Relaxed structures from a DFT study of an interstitial O2 molecule in amorphous InGaZnO4 of low density (5.53 g/cm³)

They can include metastable forms and reference structures, such as a clean host or a free molecule. Learned potentials proposed many of the starting structures, and made any amorphous part.

A periodic cell (24 Ga, 24 In, 98 O and 24 Zn atoms, charge -2), relaxed in HSE06:
170
Lattice="13.1425 0 0 0 13.1425 0 0 0 13.1425" pbc="T T T"
O 3.643 0.107 0.077
Zn 7.572 2.042 0.13
Zn 5.281 4.406 0.082
Zn 9.889 7.133 0.211
O 11.298 1.034 0.331
O 5.325 10.747 0.251
O 11.753 7.412 0.387
O 3.482 5.155 0.546
Ga 6.555 12.123 0.728
O 11.272 4.225 0.807
Ga 8.293 9.596 0.907
In 11.668 9.857 1.109
Zn 2.284 3.645 1.223
O 3.889 7.898 1.18
O 2.75 10.198 1.232
O 0.875 13.013 1.172
In 12.719 5.672 1.261
Ga 2 8.449 1.278
O 7.993 11.28 1.322
O 6.875 8.44 1.351
Ga 5.116 9.286 1.437
O 6.065 5.491 1.477
Ga 12.281 0.328 1.67
O 9.854 9.02 1.729
In 9.425 4.118 1.802
O 8.953 6.22 1.797
Zn 3.919 0.728 1.878
Ga 4.367 6.228 1.897
O 8.061 2.436 2.009
O 5.924 0.127 2.097
O 3.674 2.573 2.147
O 0.355 9.433 2.116
O 11.734 11.73 2.156
Ga 7.146 6.766 2.275
In 1.61 11.445 2.336
O 0.929 4.316 2.481
O 1.347 7.104 2.595
O 11.84 6.742 2.993
O 12.277 1.551 3.087
O 5.177 9.981 3.138
O 3.554 5.27 3.313
O 5.357 7.148 3.316
In 9.933 7.716 3.312
O 3.388 12.566 3.273
Ga 13.085 8.125 3.45
In 6.877 1.711 3.469
Ga 3.924 3.479 3.687
O 10.272 3.924 3.705
In 5.47 11.89 3.665
Ga 1.645 5.585 3.833
O 7.91 7.362 3.943
O 11.362 9.374 4.043
O 0.833 11.829 4.145
In 10.508 1.878 4.198
In 0.293 2.925 4.198
Zn 6.335 8.771 4.197
O 5.625 3.203 4.255
In 11.942 11.403 4.294
Zn 11.459 5.345 4.462
O 7.45 11.437 4.47
O 7.813 10.045 4.634
O 5.935 0.392 4.797
O 2.403 3.336 4.751
Ga 4.314 6.739 4.812
O 8.543 1.509 4.877
O 0.142 4.912 4.883
O 10.683 12.954 4.897
O 2.529 6.64 5.147
In 2.403 12.934 5.095
O 10.377 6.847 5.248
O 0.225 8.204 5.266
Zn 8.786 12.652 5.416
Zn 8.507 6.469 5.641
O 0.996 1.265 5.697
O 5.044 8.357 5.694
O 11.745 2.444 5.793
Zn 6.082 4.108 5.945
In 11.486 8.552 6.006
O 5.161 5.708 6.055
O 3.612 1.252 6.226
O 7.987 4.74 6.311
O 3.022 11.448 6.316
Ga 5.419 1.13 6.362
Ga 2.286 2.501 6.414
Zn 8.401 2.729 6.374
Zn 1.568 7.532 6.504
O 12.503 11.455 6.482
Zn 8.038 9.815 6.581
In 12.22 0.461 6.689
O 6.494 2.484 6.941
In 4.168 9.851 6.937
O 8.035 7.78 7.125
O 9.973 9.546 7.084
Zn 1.202 10.914 7.143
O 8.456 11.776 7.098
In 5.997 7.136 7.312
O 2.18 9.186 7.379
O 6.179 10.305 7.514
Zn 11.661 3.261 7.579
O 5.607 13.111 7.797
O 10.553 0.065 7.92
O 9.554 3.078 7.927
O 2.237 3.46 7.902
O 11.632 7.816 7.932
Zn 10.611 11.266 7.929
Ga 7.009 11.92 8.155
O 12.711 1.699 8.32
Ga 9.721 8.014 8.287
In 8.196 4.818 8.422
O 1.325 6.846 8.373
O 12.36 4.732 8.523
O 4.69 8.222 8.469
Zn 1.167 4.904 8.693
O 6.412 5.807 8.827
O 1.179 11.912 8.827
O 9.68 6.189 8.88
In 9.559 1.373 9.132
Ga 12.999 7.735 9.103
Ga 5.805 1.044 9.297
In 2.689 8.532 9.36
O 7.605 0.682 9.5
O 4.996 2.686 9.524
O 3.792 10.437 9.488
Zn 3.012 2.849 9.597
In 5.731 9.74 9.648
O 11.389 10.649 9.61
Ga 11.238 5.527 9.718
In 2.96 12.341 9.78
O 9.337 8.806 9.918
O 7.081 11.246 9.877
Ga 0.131 1.278 9.96
O 0.745 9.041 10.073
O 2.013 1.219 10.249
O 7.757 3.845 10.261
Zn 5.32 6.681 10.292
O 4.719 0.101 10.444
O 2.114 4.423 10.491
O 12.225 6.862 10.51
In 0.118 11.039 10.465
Ga 5.973 3.703 10.684
O 3.509 7.279 10.735
O 6.455 8.223 10.808
O 10.511 4.421 10.95
Ga 10.283 10.126 11.034
O 10.077 1.466 11.058
O 12.764 2.703 11.086
Ga 8.197 8.013 11.145
Zn 7.934 12.524 11.077
O 12.848 13.04 11.175
O 5.266 5.153 11.437
Ga 8.808 4.673 11.534
O 2.06 11.651 11.609
O 9.61 11.745 11.574
Ga 1.006 3.644 11.75
Zn 10.944 13.063 11.894
O 8.658 6.433 11.959
Zn 12.826 8.017 12.006
In 2.529 6.166 12.086
Zn 5.028 0.938 12.161
O 11.901 9.945 12.169
In 11.04 2.851 12.344
In 1.612 0.467 12.439
O 5.865 2.714 12.373
O 9.026 9.081 12.414
O 6.944 0.238 12.576
O 0.772 5.153 12.758
O 1.45 7.857 12.803
O 1.814 2.475 12.898
O 8.846 3.5 12.937
Zn 3.494 11.246 12.871

A periodic cell (24 Ga, 24 In, 96 O and 24 Zn atoms), relaxed in r2SCAN:
168
Lattice="13.1425 0 0 0 13.1425 0 0 0 13.1425" pbc="T T T"
O 3.673 0.087 0.121
Zn 5.325 4.357 0.105
Zn 7.572 2.06 0.161
O 5.338 10.732 0.245
Zn 9.941 7.127 0.324
O 11.35 1.104 0.45
O 11.791 7.5 0.418
O 3.502 5.113 0.522
Ga 6.479 12.139 0.742
O 11.217 4.379 0.798
Ga 8.232 9.616 0.986
In 11.693 9.836 1.102
Zn 2.328 3.574 1.205
O 0.847 12.881 1.177
In 12.792 5.715 1.284
O 3.903 7.864 1.26
Ga 2.031 8.435 1.28
O 2.868 10.156 1.309
O 6.825 8.436 1.364
O 6.09 5.456 1.503
Ga 5.043 9.344 1.514
Ga 12.317 0.289 1.735
O 9.83 9.008 1.708
O 7.759 11.224 1.699
In 9.395 4.139 1.865
Ga 4.376 6.17 1.893
O 8.939 6.253 1.903
Zn 4.007 0.645 1.974
O 8.113 2.408 2.033
O 3.787 2.548 2.072
O 0.398 9.434 2.136
O 5.998 0.081 2.211
O 11.666 11.713 2.206
Ga 7.122 6.793 2.288
In 1.657 11.413 2.433
O 0.981 4.268 2.471
O 1.324 7.049 2.553
O 11.848 6.744 3.008
O 12.371 1.49 3.172
O 5.357 10.031 3.23
O 3.234 12.598 3.23
O 3.578 5.217 3.337
In 9.952 7.734 3.338
O 5.378 7.061 3.364
In 6.937 1.665 3.51
Ga 13.111 8.114 3.461
In 6.585 11.627 3.616
Ga 3.963 3.401 3.653
O 10.328 3.933 3.736
Ga 1.659 5.57 3.811
O 7.888 7.564 3.995
O 11.34 9.345 4.061
In 10.594 1.9 4.241
In 0.378 2.918 4.218
Zn 6.23 8.643 4.235
O 5.633 3.092 4.307
In 11.938 11.35 4.315
O 0.845 11.662 4.316
Zn 11.502 5.347 4.483
O 2.463 3.232 4.752
Ga 4.292 6.624 4.822
O 6.29 0.156 4.872
O 8.662 1.477 4.916
O 0.187 4.915 4.883
O 8.064 10.964 4.911
O 2.51 6.648 5.125
In 2.555 12.828 5.125
O 10.856 12.99 5.077
O 10.37 6.816 5.267
O 0.234 8.189 5.28
Zn 8.486 6.474 5.608
Zn 8.945 12.618 5.571
O 5.021 8.34 5.737
O 1.137 1.147 5.813
O 11.881 2.425 5.842
Zn 6.056 4.042 5.984
In 11.488 8.52 6.029
O 5.118 5.637 6.107
O 3.805 1.194 6.193
O 7.972 4.737 6.248
Ga 5.609 0.994 6.34
Ga 2.451 2.413 6.424
Zn 8.433 2.711 6.385
Zn 8.006 9.689 6.387
Zn 1.582 7.517 6.518
In 12.443 0.401 6.584
O 3.018 11.519 6.598
O 12.378 11.374 6.66
O 6.564 2.444 6.95
O 9.868 9.519 7.045
In 4.223 9.906 7
O 7.995 7.737 7.106
Zn 1.173 10.854 7.236
In 5.944 7.121 7.331
O 2.187 9.157 7.405
O 6.434 10.358 7.482
O 8.995 12.274 7.499
Zn 11.633 3.148 7.633
O 5.868 13.063 7.835
O 9.549 3.162 7.942
O 2.168 3.334 7.915
Zn 10.669 11.153 7.896
O 11.634 7.942 8
Ga 7.328 11.92 8.168
In 8.177 4.968 8.338
Ga 9.71 8.057 8.333
O 12.167 1.33 8.447
O 1.323 6.786 8.363
O 12.36 4.625 8.546
O 4.753 8.331 8.487
Zn 1.177 4.854 8.675
O 6.367 5.801 8.858
O 9.706 6.235 8.895
O 1.072 11.899 8.878
Ga 13.023 7.673 9.124
Ga 5.784 1.024 9.321
In 2.721 8.555 9.389
O 3.845 10.489 9.438
O 4.966 2.698 9.494
Zn 2.991 2.784 9.613
In 9.174 2.203 9.704
Ga 11.237 5.466 9.72
In 5.826 9.856 9.656
O 11.296 10.85 9.661
O 7.546 0.941 9.813
In 2.902 12.344 9.754
O 7.24 11.326 9.914
Ga 0.012 1.193 9.983
O 9.356 8.86 9.967
O 0.733 9.002 10.114
O 1.904 1.199 10.198
O 7.795 3.875 10.226
O 4.65 0.117 10.443
Zn 5.362 6.715 10.361
O 2.121 4.386 10.485
O 12.242 6.775 10.528
In 0.076 11.012 10.55
Ga 5.961 3.691 10.659
O 3.527 7.229 10.714
O 10.376 4.286 10.835
O 6.463 8.276 10.806
O 12.69 2.703 11.04
Ga 10.222 10.235 11.086
Zn 8.028 12.651 11.138
Ga 8.194 8.113 11.213
O 12.823 13.024 11.295
O 9.963 1.477 11.354
O 5.51 5.197 11.505
Ga 8.758 4.785 11.593
O 2.068 11.613 11.621
Ga 0.976 3.603 11.717
O 9.609 11.811 11.803
O 8.75 6.543 12.012
Zn 12.844 8.014 11.98
In 2.507 6.128 12.07
O 11.893 9.954 12.141
Zn 10.976 13.086 12.05
Zn 5.007 0.939 12.17
O 5.869 2.69 12.338
O 8.899 9.29 12.438
In 1.61 0.419 12.484
In 11.068 2.905 12.458
O 6.948 0.241 12.647
O 0.736 5.125 12.726
O 1.465 7.845 12.805
O 1.767 2.441 12.891
Zn 3.493 11.241 12.894
O 8.754 3.618 12.985
